Relaxed structures from a DFT study of imidazole adsorbed on bare β-Mo2N(001)

They can include metastable forms and reference structures, such as a clean host or a free molecule. Learned potentials proposed many of the starting structures, and made any amorphous part.

A slab (C3H4Mo64N34), relaxed in r2SCAN+rVV10 with the first 48 atoms held:
105
Lattice="12.0144 0 0 0 12.0144 0 0 0 27" pbc="T T F"
Mo 3.004 0 5
Mo 9.011 0 5
Mo 0 3.004 5
Mo 6.007 3.004 5
Mo 3.004 6.007 5
Mo 9.011 6.007 5
Mo 0 9.011 5
Mo 6.007 9.011 5
N 4.505 1.502 5.111
N 10.513 1.502 5.111
N 1.502 4.505 5.111
N 7.509 4.505 5.111
N 4.505 7.509 5.111
N 10.513 7.509 5.111
N 1.502 10.513 5.111
N 7.509 10.513 5.111
Mo 0 0 5.221
Mo 6.007 0 5.221
Mo 3.004 3.004 5.221
Mo 9.011 3.004 5.221
Mo 0 6.007 5.221
Mo 6.007 6.007 5.221
Mo 3.004 9.011 5.221
Mo 9.011 9.011 5.221
Mo 1.502 1.502 6.975
Mo 7.509 1.502 6.975
Mo 4.505 4.505 6.975
Mo 10.513 4.505 6.975
Mo 1.502 7.509 6.975
Mo 7.509 7.509 6.975
Mo 4.505 10.513 6.975
Mo 10.513 10.513 6.975
N 3.004 0 7.085
N 9.011 0 7.085
N 0 3.004 7.085
N 6.007 3.004 7.085
N 3.004 6.007 7.085
N 9.011 6.007 7.085
N 0 9.011 7.085
N 6.007 9.011 7.085
Mo 4.505 1.502 7.196
Mo 10.513 1.502 7.196
Mo 1.502 4.505 7.196
Mo 7.509 4.505 7.196
Mo 4.505 7.509 7.196
Mo 10.513 7.509 7.196
Mo 1.502 10.513 7.196
Mo 7.509 10.513 7.196
N 4.517 10.502 9.026
N 1.495 1.514 9.051
N 7.498 1.495 9.082
Mo 2.993 3.003 9.136
N 4.503 4.495 9.069
N 10.509 4.513 9.086
N 1.508 7.522 9.076
N 7.507 7.501 9.083
N 10.519 10.52 9.085
Mo 0.017 0.027 9.207
Mo 8.999 3 9.187
Mo 6.011 5.986 9.189
Mo 12.011 6.03 9.19
Mo 3.031 9.027 9.161
Mo 9.02 9.005 9.185
Mo 5.975 11.99 9.192
Mo 0.001 3.009 9.303
Mo 6.034 3.031 9.297
Mo 2.998 6.004 9.299
Mo 9.01 6.005 9.313
Mo 6.01 9.015 9.316
Mo 11.979 8.973 9.29
Mo 2.989 11.989 9.252
Mo 9.004 12.005 9.31
Mo 10.51 1.498 10.976
Mo 1.505 4.527 10.967
Mo 7.509 4.492 10.967
Mo 4.507 7.487 10.968
Mo 10.516 7.513 10.972
Mo 1.551 10.533 10.995
Mo 7.52 10.517 10.983
Mo 1.556 1.398 11.095
Mo 4.439 1.466 11.074
Mo 7.55 1.533 11.067
Mo 10.531 4.474 11.069
Mo 4.553 4.589 11.059
Mo 1.453 7.436 11.066
Mo 7.495 7.541 11.065
Mo 10.49 10.487 11.069
N 2.99 3.108 11.24
Mo 4.409 10.628 11.162
N 6.068 0.001 11.311
N 3.018 8.902 11.273
N 9.022 3.014 11.392
N 6.062 6.024 11.396
N 11.964 5.992 11.398
N 9.013 8.996 11.383
N 11.973 12 11.354
N 2.843 0.759 12.68
C 2.913 11.348 12.715
H 1.946 10.816 13.006
C 4.015 1.246 13.276
C 4.126 10.96 13.404
H 3.967 2.194 13.802
N 4.641 0.163 13.949
H 5.647 0.231 14.025
H 4.182 10.082 14.035

A slab (C3H4Mo64N34), relaxed in r2SCAN+rVV10 with the first 48 atoms held:
105
Lattice="12.0144 0 0 0 12.0144 0 0 0 27" pbc="T T F"
Mo 3.004 0 5
Mo 9.011 0 5
Mo 0 3.004 5
Mo 6.007 3.004 5
Mo 3.004 6.007 5
Mo 9.011 6.007 5
Mo 0 9.011 5
Mo 6.007 9.011 5
N 4.505 1.502 5.111
N 10.513 1.502 5.111
N 1.502 4.505 5.111
N 7.509 4.505 5.111
N 4.505 7.509 5.111
N 10.513 7.509 5.111
N 1.502 10.513 5.111
N 7.509 10.513 5.111
Mo 0 0 5.221
Mo 6.007 0 5.221
Mo 3.004 3.004 5.221
Mo 9.011 3.004 5.221
Mo 0 6.007 5.221
Mo 6.007 6.007 5.221
Mo 3.004 9.011 5.221
Mo 9.011 9.011 5.221
Mo 1.502 1.502 6.975
Mo 7.509 1.502 6.975
Mo 4.505 4.505 6.975
Mo 10.513 4.505 6.975
Mo 1.502 7.509 6.975
Mo 7.509 7.509 6.975
Mo 4.505 10.513 6.975
Mo 10.513 10.513 6.975
N 3.004 0 7.085
N 9.011 0 7.085
N 0 3.004 7.085
N 6.007 3.004 7.085
N 3.004 6.007 7.085
N 9.011 6.007 7.085
N 0 9.011 7.085
N 6.007 9.011 7.085
Mo 4.505 1.502 7.196
Mo 10.513 1.502 7.196
Mo 1.502 4.505 7.196
Mo 7.509 4.505 7.196
Mo 4.505 7.509 7.196
Mo 10.513 7.509 7.196
Mo 1.502 10.513 7.196
Mo 7.509 10.513 7.196
N 4.506 10.511 9.034
N 1.511 1.511 9.053
N 7.501 1.501 9.071
Mo 2.998 3 9.136
N 4.507 4.502 9.07
N 10.502 4.507 9.084
N 1.503 7.516 9.078
N 7.506 7.499 9.086
N 10.518 10.516 9.078
Mo 6 12.002 9.147
Mo 0.017 0.027 9.184
Mo 8.991 3.007 9.186
Mo 6.006 5.987 9.19
Mo 12.004 6.016 9.182
Mo 3.026 9.024 9.185
Mo 9.013 8.996 9.18
Mo 0.002 3 9.302
Mo 6.017 3.013 9.301
Mo 2.996 6.004 9.303
Mo 9.014 6.011 9.315
Mo 5.998 9.02 9.306
Mo 11.959 8.958 9.281
Mo 2.983 12.002 9.326
Mo 9.001 12.005 9.299
Mo 4.51 1.472 11.015
Mo 10.498 1.502 10.962
Mo 1.518 4.518 10.966
Mo 7.513 4.508 10.97
Mo 4.504 7.498 10.975
Mo 10.52 7.513 10.978
Mo 7.52 10.517 10.967
Mo 1.555 10.565 11.016
Mo 1.419 1.43 11.133
Mo 7.548 1.539 11.059
Mo 10.543 4.482 11.069
Mo 4.533 4.557 11.061
Mo 1.488 7.473 11.063
Mo 7.484 7.54 11.07
Mo 4.448 10.519 11.106
Mo 10.46 10.496 11.06
N 2.974 3.024 11.22
N 6.059 11.991 11.249
N 3 8.952 11.329
N 11.915 11.976 11.325
N 9.019 3.026 11.385
N 6.03 6.013 11.385
N 12.001 6.005 11.38
N 9.005 8.985 11.381
C 2.268 11.344 12.981
N 1.986 0.767 13.112
N 3.794 11.227 13.11
C 4.258 0.588 13.327
C 3.131 1.384 13.44
H 3.145 2.444 13.656
H 5.22 0.739 13.796
H 1.807 10.793 13.813
H 4.039 10.632 13.896

A slab (C3H4Mo64N34), relaxed in r2SCAN+rVV10 with the first 48 atoms held:
105
Lattice="12.0144 0 0 0 12.0144 0 0 0 27" pbc="T T F"
Mo 3.004 0 5
Mo 9.011 0 5
Mo 0 3.004 5
Mo 6.007 3.004 5
Mo 3.004 6.007 5
Mo 9.011 6.007 5
Mo 0 9.011 5
Mo 6.007 9.011 5
N 4.505 1.502 5.111
N 10.513 1.502 5.111
N 1.502 4.505 5.111
N 7.509 4.505 5.111
N 4.505 7.509 5.111
N 10.513 7.509 5.111
N 1.502 10.513 5.111
N 7.509 10.513 5.111
Mo 0 0 5.221
Mo 6.007 0 5.221
Mo 3.004 3.004 5.221
Mo 9.011 3.004 5.221
Mo 0 6.007 5.221
Mo 6.007 6.007 5.221
Mo 3.004 9.011 5.221
Mo 9.011 9.011 5.221
Mo 1.502 1.502 6.975
Mo 7.509 1.502 6.975
Mo 4.505 4.505 6.975
Mo 10.513 4.505 6.975
Mo 1.502 7.509 6.975
Mo 7.509 7.509 6.975
Mo 4.505 10.513 6.975
Mo 10.513 10.513 6.975
N 3.004 0 7.085
N 9.011 0 7.085
N 0 3.004 7.085
N 6.007 3.004 7.085
N 3.004 6.007 7.085
N 9.011 6.007 7.085
N 0 9.011 7.085
N 6.007 9.011 7.085
Mo 4.505 1.502 7.196
Mo 10.513 1.502 7.196
Mo 1.502 4.505 7.196
Mo 7.509 4.505 7.196
Mo 4.505 7.509 7.196
Mo 10.513 7.509 7.196
Mo 1.502 10.513 7.196
Mo 7.509 10.513 7.196
N 1.498 1.514 9.041
N 4.515 10.504 9.025
N 7.498 1.497 9.083
N 4.501 4.495 9.073
N 10.508 4.515 9.083
N 1.504 7.522 9.073
N 7.511 7.501 9.083
N 10.521 10.521 9.083
Mo 0.019 0.013 9.199
Mo 2.994 3.006 9.151
Mo 8.999 3 9.188
Mo 6.013 5.985 9.187
Mo 12.012 6.032 9.19
Mo 3.017 9.035 9.155
Mo 9.025 9.006 9.185
Mo 5.972 11.993 9.199
Mo 6.03 3.027 9.303
Mo 12.007 3.018 9.296
Mo 2.998 6.006 9.301
Mo 9.011 6.007 9.313
Mo 6.011 9.011 9.308
Mo 11.987 8.983 9.298
Mo 2.981 11.987 9.251
Mo 9.002 12.006 9.31
Mo 10.518 1.501 10.979
Mo 1.499 4.524 10.972
Mo 7.507 4.492 10.968
Mo 4.512 7.496 10.963
Mo 10.518 7.517 10.973
Mo 7.513 10.513 10.98
Mo 1.586 10.564 11.046
Mo 1.541 1.429 11.071
Mo 4.447 1.448 11.105
Mo 7.554 1.529 11.069
Mo 10.531 4.477 11.065
Mo 4.547 4.59 11.061
Mo 1.461 7.443 11.064
Mo 7.492 7.541 11.064
Mo 10.48 10.492 11.068
Mo 4.394 10.63 11.154
N 2.99 3.118 11.265
N 3.014 8.908 11.264
N 6.073 12.012 11.319
N 11.97 11.996 11.344
N 9.024 3.015 11.391
N 6.058 6.025 11.394
N 11.968 5.998 11.396
N 9.009 8.995 11.386
C 2.885 0.669 12.692
N 2.867 11.249 12.689
H 1.927 1.171 13.083
C 4.115 1.107 13.328
C 4.031 10.813 13.356
H 4.154 2.02 13.912
H 3.981 9.905 13.947
H 5.642 11.902 14.048
N 4.635 11.952 13.963

A slab (C3H4Mo64N34), relaxed in r2SCAN+rVV10 with the first 48 atoms held:
105
Lattice="12.0144 0 0 0 12.0144 0 0 0 27" pbc="T T F"
Mo 3.004 0 5
Mo 9.011 0 5
Mo 0 3.004 5
Mo 6.007 3.004 5
Mo 3.004 6.007 5
Mo 9.011 6.007 5
Mo 0 9.011 5
Mo 6.007 9.011 5
N 4.505 1.502 5.111
N 10.513 1.502 5.111
N 1.502 4.505 5.111
N 7.509 4.505 5.111
N 4.505 7.509 5.111
N 10.513 7.509 5.111
N 1.502 10.513 5.111
N 7.509 10.513 5.111
Mo 0 0 5.221
Mo 6.007 0 5.221
Mo 3.004 3.004 5.221
Mo 9.011 3.004 5.221
Mo 0 6.007 5.221
Mo 6.007 6.007 5.221
Mo 3.004 9.011 5.221
Mo 9.011 9.011 5.221
Mo 1.502 1.502 6.975
Mo 7.509 1.502 6.975
Mo 4.505 4.505 6.975
Mo 10.513 4.505 6.975
Mo 1.502 7.509 6.975
Mo 7.509 7.509 6.975
Mo 4.505 10.513 6.975
Mo 10.513 10.513 6.975
N 3.004 0 7.085
N 9.011 0 7.085
N 0 3.004 7.085
N 6.007 3.004 7.085
N 3.004 6.007 7.085
N 9.011 6.007 7.085
N 0 9.011 7.085
N 6.007 9.011 7.085
Mo 4.505 1.502 7.196
Mo 10.513 1.502 7.196
Mo 1.502 4.505 7.196
Mo 7.509 4.505 7.196
Mo 4.505 7.509 7.196
Mo 10.513 7.509 7.196
Mo 1.502 10.513 7.196
Mo 7.509 10.513 7.196
N 4.505 10.513 9.029
N 1.505 1.499 9.082
N 7.504 1.497 9.08
N 4.505 4.506 9.079
N 10.512 4.505 9.086
N 1.507 7.514 9.08
N 7.507 7.512 9.082
N 10.513 10.513 9.079
Mo 0.003 0.002 9.186
Mo 3.001 3.002 9.186
Mo 9.005 2.997 9.19
Mo 0.005 6.012 9.189
Mo 6.009 6.01 9.186
Mo 3.021 9.029 9.177
Mo 9.009 9.008 9.186
Mo 5.991 11.999 9.172
Mo 0 3.004 9.309
Mo 6.005 3.002 9.304
Mo 3.005 6.009 9.305
Mo 9.011 6.007 9.309
Mo 0.002 9.013 9.304
Mo 5.995 9.021 9.323
Mo 3.014 12.002 9.323
Mo 9.01 12.012 9.304
Mo 4.516 1.525 10.969
Mo 10.518 1.5 10.971
Mo 1.503 4.5 10.97
Mo 7.507 4.511 10.971
Mo 4.496 7.489 10.971
Mo 10.507 7.511 10.97
Mo 1.482 10.504 10.971
Mo 7.532 10.523 10.969
Mo 1.507 1.495 11.07
Mo 7.542 1.535 11.068
Mo 4.506 4.504 11.069
Mo 10.513 4.506 11.072
Mo 1.469 7.477 11.068
Mo 7.503 7.514 11.07
Mo 4.501 10.508 11.129
Mo 10.511 10.513 11.069
N 6.02 0.013 11.3
N 2.986 8.993 11.311
N -0.001 0.001 11.368
N 3.001 3.004 11.369
N 9.024 3.016 11.379
N 6.008 6.006 11.368
N 12.002 5.995 11.38
N 9.011 9.009 11.369
N 4.514 10.523 13.348
H 3.006 9.072 13.805
H 6.025 11.975 13.765
C 5.291 11.269 14.117
C 3.729 9.768 14.193
N 5.031 11.018 15.417
C 4.042 10.068 15.486
H 5.491 11.458 16.195
H 3.66 9.699 16.421

A slab (C3H4Mo64N34), relaxed in rev-vdW-DF2 with the first 48 atoms held:
105
Lattice="12.0456 0 0 0 12.0456 0 0 0 27.0702" pbc="T T F"
Mo 3.012 0 5.013
Mo 9.034 0 5.013
Mo 0 3.012 5.013
Mo 6.023 3.012 5.013
Mo 3.012 6.023 5.013
Mo 9.034 6.023 5.013
Mo 0 9.034 5.013
Mo 6.023 9.034 5.013
N 4.517 1.506 5.124
N 10.54 1.506 5.124
N 1.506 4.517 5.124
N 7.529 4.517 5.124
N 4.517 7.529 5.124
N 10.54 7.529 5.124
N 1.506 10.54 5.124
N 7.529 10.54 5.124
Mo 0 0 5.235
Mo 6.023 0 5.235
Mo 3.012 3.012 5.235
Mo 9.034 3.012 5.235
Mo 0 6.023 5.235
Mo 6.023 6.023 5.235
Mo 3.012 9.034 5.235
Mo 9.034 9.034 5.235
Mo 1.506 1.506 6.993
Mo 7.529 1.506 6.993
Mo 4.517 4.517 6.993
Mo 10.54 4.517 6.993
Mo 1.506 7.529 6.993
Mo 7.529 7.529 6.993
Mo 4.517 10.54 6.993
Mo 10.54 10.54 6.993
N 3.012 0 7.103
N 9.034 0 7.103
N 0 3.012 7.103
N 6.023 3.012 7.103
N 3.012 6.023 7.103
N 9.034 6.023 7.103
N 0 9.034 7.103
N 6.023 9.034 7.103
Mo 4.517 1.506 7.215
Mo 10.54 1.506 7.215
Mo 1.506 4.517 7.215
Mo 7.529 4.517 7.215
Mo 4.517 7.529 7.215
Mo 10.54 7.529 7.215
Mo 1.506 10.54 7.215
Mo 7.529 10.54 7.215
N 1.497 1.515 9.078
N 7.519 1.5 9.107
N 4.516 4.51 9.097
N 10.536 4.523 9.109
N 1.51 7.538 9.102
N 7.529 7.525 9.108
N 4.528 10.532 9.055
N 10.545 10.547 9.108
Mo 0.015 0.021 9.227
Mo 2.999 3.008 9.176
Mo 9.025 3.007 9.209
Mo 6.029 6.008 9.209
Mo 12.041 6.041 9.21
Mo 3.036 9.048 9.191
Mo 9.043 9.031 9.207
Mo 5.997 12.025 9.216
Mo 0.001 3.017 9.322
Mo 6.044 3.034 9.314
Mo 3.007 6.019 9.32
Mo 9.033 6.021 9.331
Mo 6.022 9.038 9.333
Mo 12.018 9.004 9.308
Mo 2.999 12.023 9.274
Mo 9.029 12.039 9.33
Mo 10.539 1.503 11.018
Mo 1.502 4.539 11.009
Mo 7.527 4.503 11.007
Mo 4.523 7.504 11.01
Mo 10.543 7.533 11.01
Mo 7.542 10.541 11.023
Mo 1.551 10.563 11.034
Mo 1.578 1.426 11.13
Mo 4.458 1.469 11.103
Mo 7.569 1.531 11.099
Mo 10.555 4.494 11.1
Mo 4.558 4.586 11.092
Mo 1.462 7.469 11.098
Mo 7.514 7.552 11.097
Mo 10.519 10.519 11.1
Mo 4.424 10.639 11.186
N 6.077 -0.001 11.335
N 3.002 3.116 11.287
N 3.026 8.929 11.306
N 9.046 3.022 11.407
N 6.07 6.031 11.411
N 12.002 6.015 11.412
N 9.037 9.02 11.399
N 12.015 12.04 11.368
N 2.861 0.759 12.712
C 2.922 11.373 12.748
H 1.944 10.842 13.046
C 4.028 1.244 13.325
C 4.133 10.985 13.449
H 3.993 2.201 13.849
N 4.652 0.154 13.987
H 5.661 0.223 14.119
H 4.206 10.093 14.07

A slab (C3H4Mo64N34), relaxed in vdW-DF2 with the first 48 atoms held:
105
Lattice="12.3616 0 0 0 12.3616 0 0 0 27.7803" pbc="T T F"
Mo 3.091 0 5.144
Mo 9.271 0 5.144
Mo 0 3.091 5.144
Mo 6.181 3.091 5.144
Mo 3.091 6.181 5.144
Mo 9.271 6.181 5.144
Mo 0 9.271 5.144
Mo 6.181 9.271 5.144
N 4.635 1.545 5.259
N 10.817 1.545 5.259
N 1.545 4.635 5.259
N 7.726 4.635 5.259
N 4.635 7.726 5.259
N 10.817 7.726 5.259
N 1.545 10.817 5.259
N 7.726 10.817 5.259
Mo 0 0 5.372
Mo 6.181 0 5.372
Mo 3.091 3.091 5.372
Mo 9.271 3.091 5.372
Mo 0 6.181 5.372
Mo 6.181 6.181 5.372
Mo 3.091 9.271 5.372
Mo 9.271 9.271 5.372
Mo 1.545 1.545 7.177
Mo 7.726 1.545 7.177
Mo 4.635 4.635 7.177
Mo 10.817 4.635 7.177
Mo 1.545 7.726 7.177
Mo 7.726 7.726 7.177
Mo 4.635 10.817 7.177
Mo 10.817 10.817 7.177
N 3.091 0 7.29
N 9.271 0 7.29
N 0 3.091 7.29
N 6.181 3.091 7.29
N 3.091 6.181 7.29
N 9.271 6.181 7.29
N 0 9.271 7.29
N 6.181 9.271 7.29
Mo 4.635 1.545 7.404
Mo 10.817 1.545 7.404
Mo 1.545 4.635 7.404
Mo 7.726 4.635 7.404
Mo 4.635 7.726 7.404
Mo 10.817 7.726 7.404
Mo 1.545 10.817 7.404
Mo 7.726 10.817 7.404
N 1.536 1.564 9.332
N 4.634 4.625 9.346
N 4.651 10.804 9.301
N 7.713 1.535 9.362
Mo 3.085 3.094 9.385
N 10.815 4.644 9.368
N 1.554 7.741 9.354
N 7.72 7.718 9.367
Mo 3.117 9.289 9.424
N 10.826 10.827 9.368
Mo 0.024 0.03 9.494
Mo 9.265 3.084 9.46
Mo 6.184 6.158 9.464
Mo 12.358 6.204 9.465
Mo 9.275 9.265 9.456
Mo 3.071 12.335 9.545
Mo 6.146 12.331 9.475
Mo 6.213 3.123 9.603
Mo 12.357 3.087 9.617
Mo 3.082 6.177 9.603
Mo 9.271 6.179 9.623
Mo 12.318 9.225 9.597
Mo 6.184 9.283 9.629
Mo 9.262 12.351 9.619
Mo 10.811 1.542 11.324
Mo 7.728 4.62 11.315
Mo 1.564 4.652 11.307
Mo 4.625 7.707 11.312
Mo 10.818 7.735 11.319
Mo 1.594 10.814 11.323
Mo 7.743 10.823 11.332
Mo 1.578 1.395 11.441
Mo 4.567 1.531 11.389
Mo 7.767 1.59 11.406
Mo 10.839 4.603 11.412
Mo 4.708 4.75 11.399
Mo 1.472 7.627 11.407
Mo 7.706 7.76 11.411
Mo 10.789 10.781 11.411
N 3.076 3.197 11.525
Mo 4.542 10.959 11.498
N 6.254 0.01 11.643
N 3.104 9.153 11.575
N 9.286 3.103 11.722
N 6.25 6.208 11.735
N 12.298 6.155 11.734
N 9.271 9.252 11.713
N 12.303 12.321 11.696
N 2.897 0.761 13.092
C 3.01 11.685 13.169
H 2.069 11.134 13.43
C 4.071 1.295 13.667
C 4.239 11.347 13.85
H 4.017 2.253 14.167
N 4.747 0.231 14.354
H 5.753 0.325 14.452
H 4.368 10.468 14.463
